Relaxed crystal structures

Sr3Al2Ge2 (Immm), relaxed in PBE:
{"group": "Immm", "cell": {"a": 4.253, "b": 4.862, "c": 19.369}, "sites": [["Sr", "2a", 0, 0, 0], ["Sr", "4j", 0.5, 0, 0.1843], ["Al", "4i", 0, 0, 0.4336], ["Ge", "4j", 0.5, 0, 0.359]]}

La3Al2Ge2 (Immm), relaxed in PBE:
{"group": "Immm", "cell": {"a": 4.186, "b": 4.55, "c": 19.315}, "sites": [["La", "2a", 0, 0, 0], ["La", "4j", 0.5, 0, 0.1861], ["Al", "4i", 0, 0, 0.4339], ["Ge", "4j", 0.5, 0, 0.3568]]}

Ba3Al2Ge2 (Immm), relaxed in PBE:
{"group": "Immm", "cell": {"a": 4.366, "b": 5.142, "c": 20.135}, "sites": [["Ba", "2a", 0, 0, 0], ["Ba", "4j", 0.5, 0, 0.1836], ["Al", "4i", 0, 0, 0.4355], ["Ge", "4j", 0.5, 0, 0.3648]]}

Ba3Te4 (Immm), relaxed in PBE:
{"group": "Immm", "cell": {"a": 5.857, "b": 6.777, "c": 15.282}, "sites": [["Ba", "2a", 0, 0, 0], ["Ba", "4i", 0, 0, 0.2919], ["Te", "4j", 0.5, 0, 0.4071], ["Te", "4j", 0.5, 0, 0.1561]]}

Li2Mg2Te3 (Immm), relaxed in PBE:
{"group": "Immm", "cell": {"a": 4.509, "b": 4.46, "c": 20.447}, "sites": [["Te", "2a", 0, 0, 0], ["Te", "4i", 0, 0, 0.3309], ["Mg", "4j", 0.5, 0, 0.0851], ["Li", "4j", 0.5, 0, 0.2569]]}

Ba3Au2As2 (Immm), relaxed in PBE:
{"group": "Immm", "cell": {"a": 4.613, "b": 4.642, "c": 20.432}, "sites": [["Ba", "2a", 0, 0, 0], ["Ba", "4j", 0.5, 0, 0.182], ["Au", "4i", 0, 0, 0.4331], ["As", "4j", 0.5, 0, 0.3571]]}

BaSr2Au2As2 (Immm), relaxed in PBE:
{"group": "Immm", "cell": {"a": 4.506, "b": 4.512, "c": 19.807}, "sites": [["Ba", "2a", 0, 0, 0], ["Sr", "4j", 0.5, 0, 0.1844], ["Au", "4i", 0, 0, 0.4308], ["As", "4j", 0.5, 0, 0.3499]]}

Ca3Al2Ge2 (Immm), relaxed in PBE:
{"group": "Immm", "cell": {"a": 4.126, "b": 4.566, "c": 18.637}, "sites": [["Ca", "2a", 0, 0, 0], ["Ca", "4j", 0.5, 0, 0.1857], ["Al", "4i", 0, 0, 0.432], ["Ge", "4j", 0.5, 0, 0.3538]]}

BaEu2Au2As2 (Immm), relaxed in PBE:
{"group": "Immm", "cell": {"a": 4.429, "b": 4.382, "c": 19.716}, "sites": [["Ba", "2a", 0, 0, 0], ["Eu", "4j", 0.5, 0, 0.185], ["Au", "4i", 0, 0, 0.4306], ["As", "4j", 0.5, 0, 0.3427]]}

BaCa2Au2As2 (Immm), no spin, relaxed in PBE:
{"group": "Immm", "cell": {"a": 4.409, "b": 4.362, "c": 19.23}, "sites": [["Ba", "2a", 0, 0, 0], ["Ca", "4j", 0.5, 0, 0.187], ["Au", "4i", 0, 0, 0.4281], ["As", "4j", 0.5, 0, 0.3441]]}

BaSr2Au2Sb2 (Immm), relaxed in PBE:
{"group": "Immm", "cell": {"a": 4.736, "b": 4.664, "c": 20.372}, "sites": [["Ba", "2a", 0, 0, 0], ["Sr", "4j", 0.5, 0, 0.1821], ["Au", "4i", 0, 0, 0.4328], ["Sb", "4j", 0.5, 0, 0.3522]]}

BaYb2Au2Sb2 (Immm), no spin, relaxed in PBE:
{"group": "Immm", "cell": {"a": 4.615, "b": 4.416, "c": 19.813}, "sites": [["Ba", "2a", 0, 0, 0], ["Yb", "4j", 0.5, 0, 0.1822], ["Au", "4i", 0, 0, 0.4308], ["Sb", "4j", 0.5, 0, 0.3419]]}

Sr3Au2As2 (Immm), no spin, relaxed in PBE:
{"group": "Immm", "cell": {"a": 4.423, "b": 4.437, "c": 19.829}, "sites": [["Sr", "2a", 0, 0, 0], ["Sr", "4j", 0.5, 0, 0.1837], ["Au", "4i", 0, 0, 0.432], ["As", "4j", 0.5, 0, 0.3512]]}

BaEu2Au2Sb2 (Immm), relaxed in PBE:
{"group": "Immm", "cell": {"a": 4.669, "b": 4.533, "c": 20.213}, "sites": [["Ba", "2a", 0, 0, 0], ["Eu", "4j", 0.5, 0, 0.1821], ["Au", "4i", 0, 0, 0.4326], ["Sb", "4j", 0.5, 0, 0.3463]]}
